Relaxed crystal structures

Ba3ZnIn (Cmcm), relaxed in r2SCAN+rVV10:
{"group": "Cmcm", "cell": {"a": 5.942, "b": 23.329, "c": 5.938}, "sites": [["Ba", "4c", 0, 0.0781, 0.25], ["Ba", "4c", 0, 0.2493, 0.25], ["Ba", "4c", 0, 0.4196, 0.25], ["Zn", "4c", 0, 0.6599, 0.25], ["In", "4c", 0, 0.8395, 0.25]]}

Ti3InB (Pm-3m), relaxed in r2SCAN+rVV10:
{"group": "Pm-3m", "cell": {"a": 4.309}, "sites": [["Ti", "3c", 0, 0.5, 0.5], ["In", "1a", 0, 0, 0], ["B", "1b", 0.5, 0.5, 0.5]]}

Tb3InS (Pnma), relaxed in r2SCAN+rVV10:
{"group": "Pnma", "cell": {"a": 8.947, "b": 3.927, "c": 14.788}, "sites": [["Tb", "4c", 0.03, 0.25, 0.112], ["Tb", "4c", 0.1646, 0.25, 0.5102], ["Tb", "4c", 0.2922, 0.25, 0.784], ["In", "4c", 0.4306, 0.25, 0.1717], ["S", "4c", 0.158, 0.25, 0.9456]]}

Tb3InS (Pnma), relaxed in r2SCAN+rVV10:
{"group": "Pnma", "cell": {"a": 7.897, "b": 10.194, "c": 6.58}, "sites": [["Tb", "4c", 0.4678, 0.25, 0.1306], ["Tb", "8d", 0.3168, 0.0569, 0.6549], ["In", "4c", 0.1139, 0.25, 0.9336], ["S", "4b", 0, 0, 0.5]]}

Y3InO (Pm-3m), relaxed in r2SCAN+rVV10:
{"group": "Pm-3m", "cell": {"a": 4.754}, "sites": [["Y", "3c", 0, 0.5, 0.5], ["In", "1a", 0, 0, 0], ["O", "1b", 0.5, 0.5, 0.5]]}

LaZn3In (Cmme), relaxed in r2SCAN+rVV10:
{"group": "Cmme", "cell": {"a": 6.212, "b": 10.785, "c": 6.173}, "sites": [["La", "4g", 0, 0.25, 0.2519], ["Zn", "4a", 0.25, 0, 0], ["Zn", "8m", 0, 0.1367, 0.7745], ["In", "4b", 0.25, 0, 0.5]]}

LaZn3In (I4mm), relaxed in r2SCAN+rVV10:
{"group": "I4mm", "cell": {"a": 4.416, "c": 10.707}, "sites": [["La", "2a", 0, 0, 0], ["Zn", "4b", 0, 0.5, 0.2669], ["Zn", "2a", 0, 0, 0.3794], ["In", "2a", 0, 0, 0.624]]}
